Relaxed crystal structures

MgHg10TcSe4S8 (P1), relaxed in r2SCAN+rVV10:
{"group": "P1", "cell": {"a": 7.29, "b": 9.386, "c": 9.391, "alpha": 84.21, "beta": 82.68, "gamma": 82.67}, "sites": [["Tc", "1a", 0.4916, 0.5818, 0.4168], ["Mg", "1a", -0.006, 0.0819, 0.9161], ["Hg", "1a", 0.754, 0.1655, 0.3272], ["Hg", "1a", 0.2488, 0.6683, 0.8352], ["Hg", "1a", 0.7664, 0.4889, 0.0068], ["Hg", "1a", 0.2614, 0.997, 0.5081], ["Hg", "1a", 0.5064, 0.2571, 0.7451], ["Hg", "1a", 0.0084, 0.7607, 0.2479], ["Hg", "1a", 0.0035, 0.4203, 0.5993], ["Hg", "1a", 0.5019, 0.917, 0.0942], ["Hg", "1a", 0.7627, 0.8479, 0.6674], ["Hg", "1a", 0.2642, 0.3452, 0.1657], ["Se", "1a", 0.3059, 0.148, 0.9777], ["Se", "1a", 0.8049, 0.6487, 0.4785], ["Se", "1a", 0.0701, 0.2322, 0.3995], ["Se", "1a", 0.5733, 0.7262, 0.8992], ["S", "1a", 0.0685, 0.5683, 0.0652], ["S", "1a", 0.5708, 0.0692, 0.5597], ["S", "1a", 0.8195, 0.3036, 0.8206], ["S", "1a", 0.3225, 0.8063, 0.3232], ["S", "1a", 0.3227, 0.4881, 0.641], ["S", "1a", 0.8203, 0.9846, 0.1379], ["S", "1a", 0.0697, 0.9036, 0.738], ["S", "1a", 0.569, 0.4043, 0.2393]]}

LiHg10MoSe4S8 (P1), relaxed in r2SCAN+rVV10:
{"group": "P1", "cell": {"a": 7.27, "b": 9.336, "c": 9.394, "alpha": 84.23, "beta": 82.85, "gamma": 82.77}, "sites": [["Mo", "1a", 0.4866, 0.584, 0.4191], ["Li", "1a", 0.9846, 0.0768, 0.9114], ["Hg", "1a", 0.7561, 0.1516, 0.3376], ["Hg", "1a", 0.231, 0.6797, 0.8332], ["Hg", "1a", 0.7755, 0.4844, 0.0024], ["Hg", "1a", 0.2448, 0.996, 0.5128], ["Hg", "1a", 0.5085, 0.254, 0.7555], ["Hg", "1a", -0.0031, 0.763, 0.2377], ["Hg", "1a", -0.0062, 0.4067, 0.5978], ["Hg", "1a", 0.5084, 0.9273, 0.0844], ["Hg", "1a", 0.7375, 0.8481, 0.6783], ["Hg", "1a", 0.2832, 0.3398, 0.1556], ["Se", "1a", 0.2917, 0.1464, 0.9744], ["Se", "1a", 0.7848, 0.6457, 0.4752], ["Se", "1a", 0.0739, 0.233, 0.3892], ["Se", "1a", 0.5608, 0.7177, 0.9061], ["S", "1a", 0.0728, 0.5637, 0.0657], ["S", "1a", 0.5565, 0.0704, 0.5612], ["S", "1a", 0.8203, 0.3, 0.8217], ["S", "1a", 0.3266, 0.7935, 0.3248], ["S", "1a", 0.3237, 0.4928, 0.628], ["S", "1a", 0.8197, 0.9901, 0.1361], ["S", "1a", 0.0511, 0.9026, 0.7326], ["S", "1a", 0.5683, 0.4154, 0.2529]]}

PbHg10TcSe4S8 (P1), relaxed in r2SCAN+rVV10:
{"group": "P1", "cell": {"a": 7.281, "b": 9.154, "c": 9.758, "alpha": 83.38, "beta": 83.64, "gamma": 83.93}, "sites": [["Tc", "1a", 0.475, 0.5667, 0.418], ["Pb", "1a", 0.9752, 0.0339, 0.9325], ["Hg", "1a", 0.7516, 0.1975, 0.35], ["Hg", "1a", 0.2571, 0.6749, 0.815], ["Hg", "1a", 0.7763, 0.4878, -0.008], ["Hg", "1a", 0.307, 0.9764, 0.4615], ["Hg", "1a", 0.4678, 0.2288, 0.7554], ["Hg", "1a", -0.029, 0.7563, 0.2637], ["Hg", "1a", 0.0044, 0.3904, 0.6138], ["Hg", "1a", 0.4947, 0.9146, 0.0808], ["Hg", "1a", 0.78, 0.8337, 0.6494], ["Hg", "1a", 0.2447, 0.3841, 0.1754], ["Se", "1a", 0.2924, 0.1628, 0.9974], ["Se", "1a", 0.7939, 0.6205, 0.485], ["Se", "1a", 0.0904, 0.2317, 0.3966], ["Se", "1a", 0.581, 0.7349, 0.887], ["S", "1a", 0.0643, 0.5954, 0.0495], ["S", "1a", 0.573, 0.0679, 0.5641], ["S", "1a", 0.7996, 0.2959, 0.8232], ["S", "1a", 0.3121, 0.785, 0.2998], ["S", "1a", 0.3203, 0.4781, 0.6414], ["S", "1a", 0.7665, 0.9858, 0.1946], ["S", "1a", 0.0972, 0.8983, 0.6838], ["S", "1a", 0.5757, 0.4172, 0.2253]]}

PbHg10TcSe4S8 (P1), relaxed in r2SCAN+rVV10:
{"group": "P1", "cell": {"a": 7.146, "b": 8.635, "c": 9.362, "alpha": 85.97, "beta": 90.21, "gamma": 92.64}, "sites": [["Tc", "1a", 0.4514, 0.4698, 0.4568], ["Pb", "1a", 0.9703, -0.0491, 0.9712], ["Hg", "1a", 0.7164, 0.1987, 0.2348], ["Hg", "1a", 0.2189, 0.6918, 0.7144], ["Hg", "1a", 0.7269, 0.5161, -0.1034], ["Hg", "1a", 0.2488, 1.0174, 0.4114], ["Hg", "1a", 0.47, 0.1233, 0.7912], ["Hg", "1a", -0.0484, 0.6048, 0.2878], ["Hg", "1a", -0.0063, 0.2906, 0.6461], ["Hg", "1a", 0.4924, 0.7818, 0.1473], ["Hg", "1a", 0.739, 0.8731, 0.55], ["Hg", "1a", 0.2388, 0.383, 0.0504], ["Se", "1a", 0.3401, 0.1072, 1.0428], ["Se", "1a", 0.77, 0.5785, 0.533], ["Se", "1a", 0.1563, 0.3099, 0.3946], ["Se", "1a", 0.5926, 0.7821, 0.8889], ["S", "1a", 0.0778, 0.6228, 0.0343], ["S", "1a", 0.5888, 0.1241, 0.5514], ["S", "1a", 0.8375, 0.2567, 0.8847], ["S", "1a", 0.329, 0.7402, 0.372], ["S", "1a", 0.3462, 0.4442, 0.7057], ["S", "1a", 0.8435, 0.9509, 0.2594], ["S", "1a", 0.0859, 0.9369, 0.6739], ["S", "1a", 0.5836, 0.4461, 0.2191]]}

Hg10GeTcSe4S8 (P1), relaxed in r2SCAN+rVV10:
{"group": "P1", "cell": {"a": 7.184, "b": 8.878, "c": 9.822, "alpha": 82.96, "beta": 83.5, "gamma": 85.01}, "sites": [["Tc", "1a", 0.482, 0.5636, 0.4198], ["Ge", "1a", 0.9682, 0.0338, 0.9358], ["Hg", "1a", 0.7412, 0.2174, 0.3506], ["Hg", "1a", 0.2642, 0.6761, 0.8147], ["Hg", "1a", 0.7829, 0.4761, -0.0199], ["Hg", "1a", 0.3221, 0.9391, 0.469], ["Hg", "1a", 0.4391, 0.1994, 0.7549], ["Hg", "1a", -0.0434, 0.7715, 0.2547], ["Hg", "1a", 0.0073, 0.3698, 0.6151], ["Hg", "1a", 0.4994, 0.9223, 0.0721], ["Hg", "1a", 0.811, 0.8346, 0.6524], ["Hg", "1a", 0.2194, 0.3916, 0.1886], ["Se", "1a", 0.2565, 0.1573, 0.9955], ["Se", "1a", 0.8073, 0.6225, 0.4838], ["Se", "1a", 0.0937, 0.2136, 0.3988], ["Se", "1a", 0.5945, 0.7355, 0.8824], ["S", "1a", 0.0615, 0.6013, 0.0459], ["S", "1a", 0.5834, 0.0626, 0.5601], ["S", "1a", 0.8063, 0.2656, 0.8305], ["S", "1a", 0.3173, 0.7785, 0.2866], ["S", "1a", 0.3231, 0.4748, 0.6433], ["S", "1a", 0.7833, 1.016, 0.1664], ["S", "1a", 0.1169, 0.9212, 0.6947], ["S", "1a", 0.5688, 0.4267, 0.2158]]}

Hg10GeTcSe4S8 (Pc), relaxed in r2SCAN+rVV10:
{"group": "Pn", "cell": {"a": 14.82, "b": 12.395, "c": 7.139, "beta": 110.96}, "sites": [["Tc", "2a", 0.0088, 0.2369, 0.5101], ["Ge", "2a", 0.531, 0.2121, 0.5478], ["Hg", "2a", 0.2657, 0.7135, 0.4651], ["Hg", "2a", 0.7061, 0.7752, 0.5268], ["Hg", "2a", -0.024, 0.0815, 0.0195], ["Hg", "2a", 0.4508, 0.0983, -0.0179], ["Hg", "2a", 0.2938, 0.5424, -0.0012], ["Hg", "2a", 0.7781, 0.6347, 0.03], ["Hg", "2a", 0.0193, 0.4442, 0.0505], ["Hg", "2a", 0.5486, 0.381, 0.1165], ["Hg", "2a", 0.2581, 0.8594, -0.0455], ["Hg", "2a", 0.7149, 0.9554, -0.0149], ["Se", "2a", 0.1641, 0.0344, 0.0847], ["Se", "2a", 0.6555, 0.1372, 0.0735], ["Se", "2a", 0.4744, 0.583, 0.1557], ["Se", "2a", 0.9667, 0.6219, 0.18], ["S", "2a", 0.1838, 0.2242, 0.6349], ["S", "2a", 0.6934, 0.3016, 0.5911], ["S", "2a", 0.4467, 0.7346, 0.6466], ["S", "2a", 0.9377, 0.7464, 0.6972], ["S", "2a", 0.2042, 0.406, 0.1497], ["S", "2a", 0.7077, 0.4488, 0.1238], ["S", "2a", 0.4307, 0.9094, 0.1244], ["S", "2a", 0.8982, 0.9192, 0.1102]]}

PbHg10RuSe4S8 (P1), relaxed in r2SCAN+rVV10:
{"group": "P1", "cell": {"a": 7.06, "b": 8.091, "c": 10.154, "alpha": 81.88, "beta": 82.89, "gamma": 83.94}, "sites": [["Ru", "1a", 0.4019, 0.4823, 0.4529], ["Pb", "1a", 0.8785, -0.0059, 0.9612], ["Hg", "1a", 0.8739, 0.24, 0.2725], ["Hg", "1a", 0.344, 0.6652, 0.7854], ["Hg", "1a", 0.8845, 0.4907, -0.0423], ["Hg", "1a", 0.3808, 0.9898, 0.4531], ["Hg", "1a", 0.3631, 0.1883, 0.7771], ["Hg", "1a", 0.9012, 0.7027, 0.2829], ["Hg", "1a", -0.1006, 0.2695, 0.6235], ["Hg", "1a", 0.4163, 0.8124, 0.1317], ["Hg", "1a", 0.8555, 0.7856, 0.622], ["Hg", "1a", 0.3984, 0.3327, 0.1192], ["Se", "1a", 0.2157, 0.1386, 1.0214], ["Se", "1a", 0.7065, 0.579, 0.5081], ["Se", "1a", 0.1535, 0.2955, 0.3981], ["Se", "1a", 0.5822, 0.7991, 0.8895], ["S", "1a", 0.0855, 0.6391, 0.0608], ["S", "1a", 0.5344, 0.2118, 0.5496], ["S", "1a", 0.7124, 0.3139, 0.8589], ["S", "1a", 0.266, 0.7494, 0.3655], ["S", "1a", 0.1958, 0.5032, 0.6575], ["S", "1a", 0.7079, 0.9983, 0.2349], ["S", "1a", 0.0677, 0.9616, 0.6909], ["S", "1a", 0.5859, 0.4723, 0.2408]]}

Hg10CdRuSe4S8 (P1), no spin, relaxed in r2SCAN+rVV10:
{"group": "P1", "cell": {"a": 7.234, "b": 9.185, "c": 9.51, "alpha": 83.87, "beta": 83.93, "gamma": 83.83}, "sites": [["Ru", "1a", 0.4867, 0.5614, 0.4229], ["Cd", "1a", 1.0057, 0.0818, 0.9168], ["Hg", "1a", 0.7593, 0.183, 0.3241], ["Hg", "1a", 0.2397, 0.6737, 0.8447], ["Hg", "1a", 0.7671, 0.4831, -0.008], ["Hg", "1a", 0.2687, 0.9771, 0.4961], ["Hg", "1a", 0.4933, 0.2673, 0.7382], ["Hg", "1a", -0.0087, 0.7472, 0.2637], ["Hg", "1a", 0.0039, 0.4271, 0.5843], ["Hg", "1a", 0.5092, 0.904, 0.1128], ["Hg", "1a", 0.7416, 0.8634, 0.6713], ["Hg", "1a", 0.273, 0.3509, 0.1644], ["Se", "1a", 0.3319, 0.15, 0.9814], ["Se", "1a", 0.7616, 0.6489, 0.4829], ["Se", "1a", 0.0882, 0.2309, 0.3965], ["Se", "1a", 0.5724, 0.7332, 0.9003], ["S", "1a", 0.0648, 0.5712, 0.0685], ["S", "1a", 0.5655, 0.0841, 0.5497], ["S", "1a", 0.8235, 0.3088, 0.8051], ["S", "1a", 0.3371, 0.7702, 0.3331], ["S", "1a", 0.319, 0.5099, 0.6356], ["S", "1a", 0.8289, 0.9885, 0.1489], ["S", "1a", 0.0671, 0.9037, 0.7258], ["S", "1a", 0.581, 0.4296, 0.235]]}

Hg10GeTcSe4S8 (P1), relaxed in r2SCAN+rVV10:
{"group": "P1", "cell": {"a": 7.216, "b": 9.385, "c": 9.372, "alpha": 83.6, "beta": 81.66, "gamma": 81.05}, "sites": [["Tc", "1a", 0.4402, 0.5826, 0.4171], ["Ge", "1a", 0.7704, 0.0441, 0.8779], ["Hg", "1a", 0.7604, 0.1638, 0.3453], ["Hg", "1a", 0.2647, 0.6574, 0.8402], ["Hg", "1a", 0.7767, 0.5018, 0.0064], ["Hg", "1a", 0.2659, 1.006, 0.501], ["Hg", "1a", 0.4287, 0.2505, 0.7376], ["Hg", "1a", -0.0427, 0.7651, 0.2171], ["Hg", "1a", -0.0523, 0.39, 0.6052], ["Hg", "1a", 0.4264, 0.9128, 0.0949], ["Hg", "1a", 0.8345, 0.8082, 0.6351], ["Hg", "1a", 0.3356, 0.3109, 0.1305], ["Se", "1a", 0.227, 0.1466, 0.9753], ["Se", "1a", 0.7687, 0.6368, 0.4647], ["Se", "1a", 0.0771, 0.2421, 0.3843], ["Se", "1a", 0.5762, 0.7361, 0.8905], ["S", "1a", 0.0797, 0.5557, 0.0708], ["S", "1a", 0.5725, 0.0549, 0.5688], ["S", "1a", 0.7606, 0.3059, 0.8346], ["S", "1a", 0.2613, 0.8093, 0.3305], ["S", "1a", 0.2635, 0.4924, 0.6416], ["S", "1a", 0.7633, 0.9974, 0.1398], ["S", "1a", 0.0626, 0.914, 0.7493], ["S", "1a", 0.5674, 0.4069, 0.2414]]}

Hg10GeTcSe4S8 (P1), relaxed in r2SCAN+rVV10:
{"group": "P1", "cell": {"a": 7.298, "b": 9.363, "c": 9.353, "alpha": 84.98, "beta": 82.44, "gamma": 82.05}, "sites": [["Tc", "1a", 0.243, 0.3283, 0.1525], ["Ge", "1a", 0.7887, 0.0414, 0.8774], ["Hg", "1a", 0.7339, 0.1712, 0.3327], ["Hg", "1a", 0.2322, 0.6755, 0.849], ["Hg", "1a", 0.7514, 0.4943, 0.0059], ["Hg", "1a", 0.2442, 0.0084, 0.5192], ["Hg", "1a", 0.4836, 0.2748, 0.7555], ["Hg", "1a", 1.0063, 0.7547, 0.2357], ["Hg", "1a", 1.0079, 0.4065, 0.5953], ["Hg", "1a", 0.4777, 0.9252, 0.1146], ["Hg", "1a", 0.7338, 0.8266, 0.6448], ["Hg", "1a", 0.4842, 0.5668, 0.3994], ["Se", "1a", 0.2783, 0.1524, 0.9826], ["Se", "1a", 0.8076, 0.6294, 0.4622], ["Se", "1a", 0.0717, 0.2371, 0.3669], ["Se", "1a", 0.5615, 0.7324, 0.9033], ["S", "1a", 0.0752, 0.5309, 0.0724], ["S", "1a", 0.5589, 0.073, 0.5643], ["S", "1a", 0.8207, 0.2967, 0.8168], ["S", "1a", 0.2984, 0.8115, 0.3301], ["S", "1a", 0.304, 0.4944, 0.6454], ["S", "1a", 0.8179, 0.9821, 0.1332], ["S", "1a", 0.0447, 0.9019, 0.7384], ["S", "1a", 0.5142, 0.3796, 0.2091]]}

Hg10TcSiSe4S8 (P1), relaxed in r2SCAN+rVV10:
{"group": "P1", "cell": {"a": 7.532, "b": 9.374, "c": 8.98, "alpha": 81.95, "beta": 80.96, "gamma": 81.13}, "sites": [["Tc", "1a", 0.4818, 0.5687, 0.4428], ["Si", "1a", 0.8006, 0.0861, 0.8792], ["Hg", "1a", 0.7246, 0.1868, 0.4081], ["Hg", "1a", 0.4085, 0.5815, 0.8177], ["Hg", "1a", 0.9309, 0.4382, -0.0021], ["Hg", "1a", 0.2149, 0.0142, 0.4562], ["Hg", "1a", 0.511, 0.0946, 0.7833], ["Hg", "1a", 0.9453, 0.786, 0.137], ["Hg", "1a", 1.0247, 0.4392, 0.5803], ["Hg", "1a", 0.3902, 0.8654, 0.1126], ["Hg", "1a", 0.837, 0.8171, 0.6463], ["Hg", "1a", 0.4032, 0.2835, 0.1314], ["Se", "1a", 0.2361, 0.1317, 1.0071], ["Se", "1a", 0.7932, 0.646, 0.4615], ["Se", "1a", 0.0435, 0.2579, 0.3732], ["Se", "1a", 0.6123, 0.7182, 0.9193], ["S", "1a", 0.1348, 0.5669, 0.0833], ["S", "1a", 0.5348, 0.0066, 0.5277], ["S", "1a", 0.7938, 0.3201, 0.836], ["S", "1a", 0.2502, 0.7676, 0.3695], ["S", "1a", 0.333, 0.416, 0.6617], ["S", "1a", 0.7648, 1.0188, 0.1226], ["S", "1a", 0.0251, 0.9499, 0.7684], ["S", "1a", 0.5906, 0.4163, 0.2366]]}
